Relaxed structures from a DFT study of P on In's site near the interface of Al2O3 on In-terminated InP(001)

They can include metastable forms and reference structures, such as a clean host or a free molecule. Learned potentials proposed many of the starting structures, and made any amorphous part.

A periodic cell (Al58H2In55O98P49, charge -2), relaxed in HSE06:
262
Lattice="11.8136 0 0 0 11.8136 0 0.3338 0.4991 31.6408" pbc="T T T"
In 6.461 5.672 0.031
In 0.489 0.131 0.069
O 7.856 10.82 0.074
In 9.008 3.051 0.164
In 2.743 3.3 0.214
In 11.509 6.308 0.176
In 6.076 0.052 0.404
In 8.92 9.23 0.861
In 2.936 9.127 1.018
P 4.508 4.749 1.542
P 7.412 1.788 1.692
P 10.294 4.666 1.695
P 7.32 7.495 1.749
P 1.526 1.726 1.811
P 1.36 7.439 1.841
P 10.62 10.79 1.839
P 4.559 10.68 2.033
In 5.9 3.297 3.134
In 8.97 0.335 3.193
In 11.834 3.23 3.181
In 3.075 6.104 3.201
In 8.856 6.13 3.243
In 5.993 9.026 3.343
In 0.041 9.147 3.3
In 2.977 0.373 3.373
P 4.529 1.832 4.722
P 10.362 1.822 4.719
P 1.546 4.672 4.66
P 7.373 4.69 4.706
P 4.424 7.634 4.742
P 10.356 7.632 4.691
P 7.501 10.619 4.658
P 1.542 10.612 4.76
In 6.006 0.294 6.141
In 0.08 6.186 6.137
In 11.846 0.316 6.172
In 3.007 3.256 6.203
In 8.883 3.267 6.196
In 5.948 6.191 6.203
In 3.009 9.16 6.234
In 8.933 9.153 6.182
P 1.517 1.785 7.644
P 7.421 1.789 7.649
P 10.387 4.751 7.617
P 1.51 7.677 7.64
P 7.423 7.705 7.633
P 4.513 10.663 7.621
P 10.384 10.651 7.641
P 4.464 4.741 7.665
In 3.025 0.32 9.106
In 8.907 0.324 9.121
In 5.961 3.288 9.144
In 11.848 3.279 9.119
In 2.999 6.231 9.134
In 8.931 6.245 9.103
In 5.964 9.196 9.129
In 11.862 9.176 9.118
P 1.552 10.644 10.548
P 4.473 1.811 10.571
P 10.374 1.804 10.572
P 1.48 4.798 10.57
P 7.436 4.813 10.57
P 4.482 7.715 10.572
P 10.38 7.722 10.582
P 7.431 10.678 10.582
In 11.875 0.301 12.023
In 2.968 3.309 12.008
In 8.907 3.328 12.043
In 5.971 0.365 12.075
In 6.005 6.324 12.1
In 11.861 6.284 12.108
In 2.997 9.166 12.065
In 8.906 9.204 12.067
P 1.457 1.865 13.424
P 4.462 4.804 13.418
P 7.436 1.879 13.486
P 10.364 4.812 13.524
P 10.419 10.635 13.495
P 4.462 10.668 13.467
P 1.493 7.784 13.606
P 7.421 7.851 13.615
In 2.954 0.391 14.849
In 9.084 0.499 14.909
In 3.063 6.264 14.94
In 11.752 3.234 15.009
In 5.813 3.264 14.955
In 8.888 6.272 15.023
In 5.993 9.47 15.131
In 11.767 9.217 15.163
P 4.671 1.463 16.282
P 1.687 4.628 16.331
P 7.322 4.803 16.366
P 4.574 7.725 16.437
P 10.578 1.671 16.52
P 1.433 10.89 16.482
P 7.564 11.049 16.491
P 10.442 7.533 16.668
In 3.078 2.837 17.544
In 2.789 9.063 17.492
In 8.622 2.879 17.572
In 8.804 9.188 17.676
In 6.27 6.483 17.926
P 6.982 0.889 18.113
In 0.499 5.962 18.062
O 1.406 7.759 18.411
O 7.151 8.204 18.566
O 1.444 2.143 18.703
H 9.022 3.719 19.048
In 1.415 11.892 18.98
O 4.353 3.18 19.157
O 8.098 0.863 19.288
O 2.385 9.99 19.424
O 8.582 10.088 19.558
O 3.406 5.9 19.684
O 0.584 4.705 19.814
O 3.484 0.532 19.907
O 6.054 5.748 19.922
Al 1.053 8.564 19.922
Al 4.597 4.692 19.97
Al 6.962 9.29 19.988
O 11.24 9.286 20.037
O 5.357 9.956 20.138
Al 1.04 3.012 20.162
Al 3.806 10.673 20.424
Al 10.09 10.681 20.416
O 11.679 11.701 20.361
Al 4.192 2.064 20.675
O 11.86 7.136 20.831
Al 7.985 1.281 20.999
O 6.23 2.005 21.037
O 11.403 2.482 20.999
Al 3.13 6.736 21.145
O 2.493 2.958 21.21
O 2.32 8.255 21.175
Al 0.436 5.553 21.35
O 9.586 0.424 21.447
O 7.173 8.136 21.403
Al 6.196 6.624 21.504
O 4.746 3.902 21.564
Al 10.872 8.413 21.644
O 8.496 2.981 21.676
Al 11.372 0.825 21.913
O 9.548 9.681 21.851
Al 6.641 3.547 22.034
Al 10.222 3.241 22.09
O 2.099 5.6 22.116
O 3.099 10.573 22.131
O 4.554 6.839 22.175
O 7.319 11.841 22.181
O 4.251 1.11 22.325
O 10.894 4.899 22.327
O 6.917 5.329 22.497
O 1.232 0.894 22.629
Al 3.035 4.033 22.572
Al 5.937 0.978 22.741
O 9.786 7.38 22.674
Al 8.372 8.546 22.745
O 0.308 9.098 22.747
Al 2.119 9.186 22.694
Al 2.841 12.113 23.02
Al 8.958 11.385 23.054
O 10.943 2.279 23.423
O 6.461 2.582 23.504
O 10.825 11.508 23.461
Al 10.234 5.977 23.618
O 1.578 3.705 23.788
O 4.101 4.707 23.857
Al 3.77 6.505 23.949
O 2.826 8.027 23.855
Al 1.031 2.029 23.997
O 8.43 9.908 23.98
O 7.511 7.604 24.062
Al 11.766 10.213 24.099
O 8.759 1.047 24.159
Al 7.295 5.875 24.166
O 8.945 5.097 24.415
O 1.743 10.258 24.383
O 2.782 1.22 24.563
O 11.673 6.312 24.612
O 6.077 12.186 24.574
Al 7.256 1.679 24.759
Al 1.137 5.05 24.897
Al 10.254 1.519 25.041
O 5.173 6.731 24.974
Al 2.348 8.885 25.326
O 12.037 1.435 25.442
Al 4.982 4.668 25.407
O 6.754 4.725 25.387
O 2.576 5.864 25.439
Al 8.082 8.856 25.359
O 10.943 9.478 25.475
O 6.273 9.493 25.647
O 9.368 7.51 25.79
Al 8.466 4.048 25.897
Al 11.305 7.699 25.91
O 10.134 3.228 25.985
Al 6.029 11.2 26.043
Al 3.679 1.413 26.071
O 4.555 3.013 26.138
Al 5.332 8.085 26.11
O 7.731 2.434 26.23
O 3.67 8.688 26.45
O 0.972 4.238 26.48
O 1.189 8.225 26.451
O 9.693 12.206 26.488
O 4.541 11.815 26.751
O 8.534 9.643 26.947
Al 10.208 10.455 26.907
Al 0.725 0.932 27.009
O 4.461 5.32 27.095
Al 11.349 3.516 27.237
Al 2.572 5.038 27.167
O 11.038 6.474 27.226
O 2.362 1.412 27.311
Al 9.276 6.578 27.27
O 6.505 7.416 27.316
O 12.033 11.132 27.253
O 8.6 4.981 27.441
O 6.901 12.018 27.41
Al 8.385 1.234 27.558
Al 2.547 8.025 27.816
Al 4.777 3.625 27.893
O 11.507 1.938 28.067
O 1.887 6.359 28.165
Al 5.507 6.288 28.339
Al 7.623 8.79 28.301
O 3.032 3.751 28.39
O 10.784 9.386 28.439
Al 5.352 12.15 28.515
O 4.853 2.05 28.616
Al 12.04 6.063 28.576
O 4.103 7.507 28.631
O 8.545 2.62 28.742
O 6.131 4.583 28.682
O 8.813 7.409 28.701
O 6.093 9.644 28.721
O 11.613 4.366 28.826
Al 0.372 10.338 28.788
Al 3.037 1.893 28.936
Al 7.856 4.193 28.914
O 1.958 9.49 28.9
O 9.174 12.07 29.025
O 3.663 11.917 29.33
Al 10.608 1.181 29.42
Al 5.143 8.521 29.627
Al 9.997 8.357 29.688
O 11.434 7.048 29.825
O 8.469 9.492 29.796
O 11.75 11.677 29.916
O 6.082 7.054 29.987
Al 2.997 10.487 29.982
Al 7.982 11.158 29.958
O 6.411 12.029 30.008
O 1.715 2.109 30.149
Al 0.543 3.445 30.168
O 8.108 4.785 30.623
O 10.88 2.446 30.735
O 4.14 9.366 30.748
H 4.269 2.999 30.867
O 1.261 4.696 31.182
O 10.402 8.447 31.432
O 2.108 10.856 31.444

A periodic cell (Al58H2In55O98P49), relaxed in HSE06:
262
Lattice="11.8136 0 0 0 11.8136 0 0.3338 0.4991 31.6408" pbc="T T T"
In 6.447 5.681 0.026
In 0.505 0.127 0.067
O 7.867 10.822 0.082
In 9.003 3.045 0.165
In 2.757 3.296 0.235
In 11.488 6.318 0.194
In 6.071 0.037 0.399
In 8.911 9.227 0.889
In 2.933 9.107 0.994
P 4.508 4.744 1.572
P 7.407 1.771 1.702
P 10.285 4.655 1.709
P 1.523 1.713 1.824
P 7.308 7.486 1.772
P 1.352 7.437 1.856
P 10.62 10.78 1.863
P 4.549 10.659 2.034
In 8.95 0.312 3.214
In 11.816 3.206 3.195
In 5.891 3.27 3.154
In 3.05 6.086 3.225
In 8.836 6.104 3.263
In 11.839 9.127 3.326
In 2.962 0.339 3.384
In 5.965 9.004 3.362
P 1.518 4.649 4.697
P 7.357 4.662 4.745
P 10.334 7.606 4.727
P 7.468 10.594 4.697
P 4.508 1.799 4.752
P 10.343 1.799 4.753
P 4.399 7.612 4.782
P 1.524 10.588 4.799
In 5.96 0.25 6.184
In 11.814 0.281 6.201
In 2.976 3.216 6.225
In 8.861 3.234 6.234
In 5.917 6.155 6.23
In 11.855 6.151 6.178
In 8.893 9.116 6.21
In 2.975 9.125 6.273
P 1.485 1.747 7.692
P 7.393 1.743 7.696
P 4.431 4.7 7.708
P 10.353 4.718 7.691
P 1.47 7.644 7.699
P 7.387 7.664 7.687
P 4.462 10.622 7.702
P 10.343 10.614 7.685
In 2.951 0.271 9.174
In 8.864 0.271 9.166
In 5.924 3.235 9.168
In 11.821 3.229 9.166
In 2.956 6.179 9.166
In 8.876 6.204 9.165
In 5.914 9.132 9.182
In 11.802 9.134 9.161
P 4.437 1.765 10.63
P 10.326 1.764 10.639
P 1.461 4.737 10.644
P 7.383 4.744 10.645
P 1.43 10.628 10.647
P 7.384 10.619 10.65
P 4.434 7.637 10.652
P 10.334 7.678 10.665
In 5.92 0.309 12.11
In 2.965 3.262 12.072
In 8.883 3.284 12.103
In 2.896 9.1 12.061
In 8.843 9.147 12.137
In 11.739 0.268 12.154
In 5.92 6.198 12.175
In 11.805 6.201 12.15
P 1.419 1.849 13.508
P 4.38 10.597 13.463
P 7.408 1.819 13.568
P 4.429 4.678 13.626
P 10.329 4.739 13.638
P 1.444 7.695 13.637
P 7.409 7.681 13.661
P 10.221 10.642 13.674
In 2.847 0.261 14.825
In 5.883 9.246 14.999
In 5.995 3.27 15.104
In 11.809 3.261 15.111
In 2.942 6.179 15.057
In 11.682 9.108 15.116
In 8.816 0.431 15.179
In 8.883 6.186 15.184
P 4.47 1.517 16.357
P 4.532 7.625 16.44
P 1.325 10.779 16.379
P 10.425 1.778 16.629
P 1.486 4.76 16.592
P 7.008 10.967 16.556
P 7.436 4.654 16.678
P 10.363 7.618 16.741
In 2.947 9.22 17.461
In 8.639 9.275 17.561
In 2.946 3.012 17.675
P 4.882 11.592 17.696
In 6.258 6.496 17.951
In 0.248 0.5 18.171
In 9.053 3.236 18.245
O 1.458 7.945 18.354
In 0.346 6.201 18.486
O 7.235 8.142 18.599
O 1.543 1.995 18.845
H 9.983 4.595 18.871
O 8.306 1.66 19.184
O 4.372 3.278 19.176
O 4.605 12.05 19.173
O 2.581 10.152 19.348
O 8.555 10.211 19.444
O 3.409 5.995 19.662
Al 1.265 8.962 19.76
O 0.763 4.59 19.929
O 6.09 5.798 19.948
Al 4.612 4.827 19.981
Al 7.082 9.221 20.018
O 11.377 9.316 20.027
O 11.516 11.762 20.07
O 5.445 9.738 20.186
Al 1.139 2.909 20.288
Al 10.067 10.64 20.348
Al 3.98 10.59 20.355
O 11.691 6.923 20.622
Al 4.463 2.385 20.79
Al 8.056 1.432 20.874
O 6.299 2.199 21.027
O 11.412 2.457 21.014
Al 3.105 6.806 21.138
O 2.24 8.299 21.111
O 2.625 2.907 21.283
O 9.571 0.415 21.382
Al 0.452 5.493 21.398
O 7.261 8.099 21.416
Al 6.209 6.665 21.539
Al 10.936 8.324 21.523
O 4.766 4.03 21.579
O 8.567 3.076 21.744
O 9.561 9.554 21.677
Al 11.363 0.762 21.787
O 4.329 1.004 22.015
O 3.121 10.604 21.998
O 7.343 11.935 22.049
Al 6.787 3.634 22.105
O 2.114 5.65 22.134
O 4.548 6.878 22.149
Al 10.283 3.247 22.164
O 10.947 4.876 22.417
O 1.235 0.898 22.506
O 6.934 5.39 22.55
Al 3.03 4.092 22.618
Al 5.984 0.996 22.696
O 9.865 7.359 22.666
Al 8.47 8.524 22.722
O 0.314 9.014 22.701
Al 2.119 9.218 22.656
Al 2.868 12.157 22.869
Al 8.959 11.461 22.995
O 10.862 11.446 23.256
O 10.976 2.279 23.463
O 6.453 2.596 23.497
Al 10.248 5.992 23.669
O 1.581 3.711 23.768
O 2.868 8.064 23.8
Al 1.013 2.015 23.929
O 4.126 4.731 23.866
O 8.505 9.948 23.89
Al 3.8 6.539 23.96
Al 11.751 10.176 24.012
O 8.801 1.068 24.136
O 7.585 7.657 24.061
Al 7.263 5.953 24.237
O 1.744 10.264 24.277
O 2.873 1.248 24.41
O 8.936 5.138 24.449
O 6.113 12.184 24.496
O 11.701 6.331 24.63
Al 7.285 1.687 24.741
Al 1.155 5.072 24.895
O 5.26 6.773 24.914
Al 10.269 1.582 25.088
Al 2.373 8.919 25.274
Al 8.145 8.918 25.317
O 12.076 1.376 25.392
Al 5.005 4.631 25.404
O 6.763 4.727 25.404
O 2.598 5.904 25.407
O 10.967 9.519 25.441
O 6.326 9.526 25.599
O 9.421 7.547 25.781
Al 8.487 4.077 25.908
Al 11.337 7.73 25.91
Al 3.689 1.414 26
O 10.178 3.263 25.99
Al 6.047 11.219 26
O 4.577 2.998 26.11
Al 5.381 8.123 26.079
O 7.779 2.446 26.196
O 1.223 8.269 26.412
O 3.705 8.71 26.388
O 9.718 0.427 26.479
O 1.011 4.251 26.467
O 4.552 11.826 26.68
O 8.568 9.687 26.914
Al 10.246 10.485 26.897
Al 0.741 0.941 26.988
O 4.48 5.324 27.054
O 2.384 1.427 27.244
Al 2.597 5.06 27.158
O 11.074 6.502 27.231
Al 11.388 3.555 27.251
Al 9.311 6.607 27.262
O 6.538 7.433 27.281
O 12.048 11.147 27.256
O 8.628 5.01 27.444
O 6.909 12.048 27.363
Al 8.398 1.254 27.557
Al 2.578 8.053 27.775
Al 4.797 3.628 27.881
O 11.532 1.957 28.043
O 1.912 6.389 28.137
Al 5.533 6.307 28.305
Al 7.647 8.826 28.268
O 3.055 3.76 28.364
O 10.804 9.396 28.428
Al 5.373 12.151 28.491
O 4.87 2.051 28.595
Al 12.072 6.097 28.588
O 4.135 7.53 28.577
O 8.536 2.645 28.721
O 6.142 4.601 28.656
O 8.829 7.441 28.682
O 6.096 9.661 28.665
O 11.658 4.393 28.83
Al 0.394 10.343 28.787
Al 3.05 1.895 28.896
Al 7.865 4.219 28.913
O 1.983 9.5 28.872
O 9.194 12.1 29.016
O 3.675 11.915 29.278
Al 10.642 1.194 29.409
Al 5.164 8.537 29.594
Al 10.003 8.379 29.684
O 11.461 7.078 29.836
O 8.479 9.522 29.766
O 11.766 11.683 29.913
O 6.093 7.065 29.966
Al 3.02 10.493 29.959
Al 8.015 11.185 29.965
O 6.43 12.031 29.991
O 1.733 2.11 30.118
Al 0.568 3.454 30.176
O 8.105 4.791 30.629
O 10.893 2.461 30.721
O 4.161 9.37 30.725
H 4.282 2.995 30.885
O 1.28 4.692 31.203
O 10.37 8.443 31.437
O 2.126 10.857 31.42
